Relaxed structures: I4/mmm Ca2ZnN2(110) on P63mc AlN(10-10)

2 cells of Ca2ZnN2(110) on 4 of AlN(10-10), with [1-10] along [0001]; the film is strained by −1.0% and −1.3% in the plane and +0.8% along its normal. The learned potential PET-MAD placed the film on the substrate, for up to three pairs of terminations. DFT then relaxed up to 6 Å on each side of the interface, with the rest of the substrate held and the rest of the film rigid, and the same atoms of each slab alone.

The strained slab of I4/mmm Ca2ZnN2(110) alone (36 Ca, 36 N and 18 Zn atoms), relaxed in r2SCAN+rVV10:
90
Lattice="0 4.9718 0 -12.4063 0 0 0 0 33.6" pbc="T T F"
Zn -6.201 1.546 6.606
Zn -12.404 4.032 6.606
Ca -10.334 1.546 6.71
N -8.013 1.546 6.717
N -4.388 1.546 6.717
Ca -2.067 1.546 6.711
N -10.591 4.032 6.717
Ca -8.27 4.032 6.71
Ca -4.131 4.032 6.71
N -1.81 4.032 6.718
Zn -12.403 1.546 9.183
N -10.586 1.547 9.186
Ca -8.199 1.547 9.2
Ca -4.202 1.545 9.2
N -1.813 1.546 9.187
Ca -10.405 4.031 9.201
N -8.016 4.032 9.187
Zn -6.2 4.032 9.183
N -4.383 4.032 9.185
Ca -1.996 4.033 9.2
Ca -10.377 1.534 11.72
N -8.015 1.534 11.721
Zn -6.201 1.544 11.721
N -4.386 1.559 11.717
Ca -2.022 1.556 11.722
Zn -12.404 4.03 11.721
N -10.589 4.045 11.717
Ca -8.225 4.042 11.722
Ca -4.173 4.02 11.72
N -1.812 4.02 11.721
Zn -12.404 1.544 14.262
Ca -4.173 1.534 14.261
N -1.812 1.534 14.262
N -10.589 1.559 14.258
Ca -8.225 1.556 14.262
Ca -10.377 4.02 14.261
N -8.015 4.02 14.262
Zn -6.201 4.03 14.262
N -4.386 4.045 14.258
Ca -2.022 4.042 14.262
Ca -10.377 1.534 16.802
N -8.015 1.534 16.802
Zn -6.201 1.544 16.803
N -4.386 1.559 16.798
Ca -2.022 1.556 16.803
Zn -12.404 4.03 16.803
N -10.589 4.045 16.798
Ca -8.225 4.042 16.803
Ca -4.173 4.02 16.802
N -1.812 4.02 16.802
Zn -12.404 1.544 19.343
Ca -4.173 1.534 19.342
N -1.812 1.534 19.343
N -10.589 1.559 19.339
Ca -8.225 1.556 19.344
Ca -10.377 4.02 19.342
N -8.015 4.02 19.343
Zn -6.201 4.03 19.343
N -4.386 4.045 19.339
Ca -2.022 4.042 19.344
Ca -10.377 1.534 21.883
N -8.015 1.534 21.884
Zn -6.201 1.544 21.884
N -4.386 1.559 21.88
Ca -2.022 1.556 21.885
Zn -12.404 4.03 21.884
N -10.589 4.045 21.88
Ca -8.225 4.042 21.885
Ca -4.173 4.02 21.883
N -1.812 4.02 21.884
N -10.591 1.549 24.411
Ca -8.214 1.547 24.393
Ca -4.192 1.545 24.391
N -1.816 1.546 24.415
Zn 0 1.546 24.416
Ca -10.395 4.031 24.391
N -8.02 4.032 24.415
Zn -6.203 4.032 24.416
N -4.387 4.035 24.411
Ca -2.011 4.032 24.393
Ca -10.337 1.545 26.879
N -8.024 1.544 26.878
N -4.392 1.546 26.872
Ca -2.074 1.547 26.88
N -10.595 4.032 26.872
Ca -8.277 4.033 26.88
Ca -4.134 4.031 26.879
N -1.821 4.03 26.878
Zn -6.207 1.548 26.976
Zn -0.004 4.033 26.976
